Relaxed crystal structures

CeHg2F8 (I-42m), relaxed in r2SCAN+rVV10:
{"group": "I-42m", "cell": {"a": 5.355, "c": 11.642}, "sites": [["Ce", "2a", 0, 0, 0], ["Hg", "4e", 0, 0, 0.324], ["F", "8i", 0.1816, 0.1816, 0.1671], ["F", "8i", 0.2275, 0.2275, 0.4434]]}

HgF (I4/mmm), relaxed in r2SCAN+rVV10:
{"group": "I4/mmm", "cell": {"a": 3.592, "c": 11.017}, "sites": [["Hg", "4e", 0, 0, 0.1148], ["F", "4e", 0, 0, 0.3105]]}

HgHfF6 (R-3), relaxed in r2SCAN+rVV10:
{"group": "R-3", "cell": {"a": 5.175, "c": 15.647}, "sites": [["Hg", "3a", 0, 0, 0], ["Hf", "3b", 0, 0, 0.5], ["F", "18f", 0.336, 0.3552, 0.0913]]}

HgSiF6 (R-3), relaxed in r2SCAN+rVV10:
{"group": "R-3", "cell": {"a": 4.925, "c": 13.694}, "sites": [["Hg", "3a", 0, 0, 0], ["Si", "3b", 0, 0, 0.5], ["F", "18f", 0.3672, 0.4042, 0.0955]]}

HgMnF6 (R-3), relaxed in r2SCAN+rVV10:
{"group": "R-3", "cell": {"a": 4.997, "c": 14.118}, "sites": [["Hg", "3a", 0, 0, 0], ["Mn", "3b", 0, 0, 0.5], ["F", "18f", 0.3656, 0.3893, 0.0926]]}

CeCdF6 (P42/m), relaxed in r2SCAN+rVV10:
{"group": "P4_2/m", "cell": {"a": 5.194, "c": 8}, "sites": [["Ce", "2e", 0, 0, 0.25], ["Cd", "2b", 0.5, 0.5, 0], ["F", "4j", 0.213, 0.1448, 0], ["F", "8k", 0.3303, 0.2241, 0.325]]}

KHgF3 (Pnma), relaxed in r2SCAN+rVV10:
{"group": "Pbnm", "cell": {"a": 6.098, "b": 6.372, "c": 8.675}, "sites": [["K", "4c", 0.9814, 0.0584, 0.25], ["Hg", "4b", 0.5, 0, 0], ["F", "4c", 0.1056, 0.4569, 0.25], ["F", "8d", 0.6979, 0.2956, 0.0543]]}

HgBeF4 (I41/amd), relaxed in r2SCAN+rVV10:
{"group": "I4_1/amd", "origin": 2, "cell": {"a": 6.98, "c": 6.099}, "sites": [["Hg", "4a", 0, 0.75, 0.125], ["Be", "4b", 0, 0.25, 0.375], ["F", "16h", 0, 0.076, 0.2163]]}

HgBeF4 (Fddd), relaxed in r2SCAN+rVV10:
{"group": "Fddd", "origin": 1, "cell": {"a": 10.407, "b": 9.282, "c": 6.101}, "sites": [["Hg", "8a", 0, 0, 0], ["Be", "8b", 0, 0, 0.5], ["F", "32h", 0.0814, 0.0937, 0.3414]]}
